Relaxed structures from a DFT study of a free-standing (101) film of 12 cation layers cut from polar orthorhombic (Pca21) HfO2; polar axis c, with 1 × (OH⁻ added on the positive face and H⁺ added on the negative face) per 36 Å² cell

They can include metastable forms, forms that only their symmetry keeps from distorting, and reference structures, such as a clean host or a free molecule. Many lattices were held, and may come from another functional. Learned potentials proposed many of the starting structures, and made any amorphous part.

A film (2 H, 24 Hf and 49 O atoms), relaxed in r2SCAN+rVV10:
75
Lattice="5.0147 0 0 0 7.2581 0 0 0 36.1" pbc="T T F"
H 4.046 1.494 6.983
O 1.782 5.987 7.277
O 4.373 1.093 7.792
O 2.01 2.34 8.023
Hf 1.26 0.407 8.322
Hf 1.22 4.338 8.25
O 4.324 3.932 8.429
O 0.513 6.069 9.427
Hf 3.639 2.306 9.619
O 2.741 0.204 9.806
O 2.238 4.031 9.955
O 0.404 1.418 10.074
Hf 3.764 5.575 10.234
O 4.583 3.91 11.024
Hf 1.365 0.34 11.594
O 2.762 2.028 11.61
O 2.305 5.614 11.836
Hf 1.362 3.666 11.927
O 4.594 6.626 11.854
O 0.452 1.963 12.723
O 2.284 0.182 13.518
Hf 3.67 5.697 13.499
O 2.728 3.682 13.619
O 0.402 4.654 13.598
Hf 3.684 1.799 13.665
O 4.604 0.09 14.505
Hf 1.34 3.797 15.273
O 2.298 1.816 15.434
O 4.63 2.74 15.379
O 2.709 5.539 15.351
Hf 1.342 7.194 15.502
O 0.376 5.453 16.266
Hf 3.67 1.922 17.067
O 0.38 0.854 17.197
O 2.299 3.661 17.158
Hf 3.672 5.302 17.32
O 2.718 7.19 17.251
O 4.641 3.567 18.067
Hf 1.346 0.043 18.886
O 2.719 1.782 18.965
O 4.642 6.222 19.007
Hf 1.344 3.421 19.13
O 2.298 5.307 19.068
O 0.376 1.685 19.876
Hf 3.674 5.418 20.698
O 0.374 4.336 20.82
O 2.3 7.161 20.776
Hf 3.67 1.538 20.93
O 2.721 3.425 20.885
O 4.643 7.063 21.687
Hf 1.354 3.537 22.522
O 4.652 2.446 22.627
O 2.715 5.29 22.586
O 2.3 1.541 22.689
Hf 1.339 6.921 22.753
O 0.374 5.177 23.5
Hf 3.677 1.676 24.304
O 2.331 3.409 24.384
O 0.364 0.556 24.452
Hf 3.664 5.023 24.544
O 2.726 6.921 24.514
O 4.668 3.291 25.32
Hf 1.359 7.006 26.135
O 2.664 1.544 26.197
O 2.297 5.034 26.31
O 4.63 5.945 26.265
Hf 1.279 3.215 26.535
O 0.334 1.366 27.145
Hf 3.697 5.142 27.903
Hf 3.588 1.3 27.995
O 0.337 4.11 28.043
O 2.334 6.947 28.003
O 2.863 3.158 28.239
H 0.465 6.778 29.117
O 4.511 6.799 29.06

A film (2 H, 24 Hf and 49 O atoms), relaxed in r2SCAN+rVV10:
75
Lattice="5.0147 0 0 0 7.2581 0 0 0 37" pbc="T T F"
H 4.659 0.212 6.983
O 0.368 0.359 7.585
O 2.617 5.734 8.902
O 2.282 2.152 9.047
Hf 1.447 0.217 9.201
Hf 1.394 4.073 9.162
O 4.547 3.516 9.315
O 0.414 5.884 10.011
Hf 3.685 2.253 10.699
O 0.396 1.197 10.794
O 2.793 0.213 10.864
O 2.224 3.917 10.913
Hf 3.696 5.554 10.925
O 4.568 3.905 11.886
Hf 1.356 0.317 12.513
O 2.719 2.046 12.605
O 2.284 5.608 12.696
O 4.631 6.546 12.657
Hf 1.32 3.698 12.861
O 0.382 1.948 13.541
Hf 3.667 5.706 14.325
O 2.286 0.175 14.42
O 2.713 3.701 14.539
O 0.382 4.648 14.516
Hf 3.664 1.806 14.584
O 4.627 0.081 15.351
Hf 1.348 3.816 16.191
O 2.726 5.555 16.238
O 2.299 1.818 16.341
O 4.644 2.733 16.278
Hf 1.344 7.19 16.398
O 0.391 5.465 17.179
Hf 3.677 1.93 17.972
O 0.378 0.852 18.093
O 2.309 3.671 18.062
Hf 3.674 5.316 18.214
O 2.722 7.199 18.154
O 4.65 3.576 18.961
Hf 1.348 0.051 19.785
O 2.72 1.792 19.867
O 4.645 6.23 19.909
Hf 1.347 3.432 20.033
O 2.302 5.317 19.967
O 0.376 1.694 20.773
Hf 3.676 5.428 21.598
O 0.375 4.345 21.722
O 2.301 7.17 21.677
Hf 3.671 1.547 21.831
O 2.723 3.435 21.786
O 4.644 7.073 22.587
Hf 1.355 3.546 23.424
O 4.654 2.456 23.528
O 2.716 5.299 23.488
O 2.301 1.55 23.59
Hf 1.341 6.93 23.655
O 0.375 5.187 24.401
Hf 3.678 1.685 25.206
O 2.332 3.418 25.286
O 0.364 0.566 25.353
Hf 3.665 5.033 25.445
O 2.727 6.931 25.415
O 4.669 3.301 26.22
Hf 1.359 7.016 27.036
O 2.665 1.553 27.099
O 2.297 5.044 27.211
O 4.63 5.956 27.166
Hf 1.279 3.224 27.436
O 0.334 1.376 28.047
Hf 3.697 5.152 28.804
Hf 3.588 1.31 28.897
O 0.337 4.12 28.944
O 2.335 6.957 28.906
O 2.863 3.168 29.139
H 0.466 6.789 30.017
O 4.512 6.809 29.96
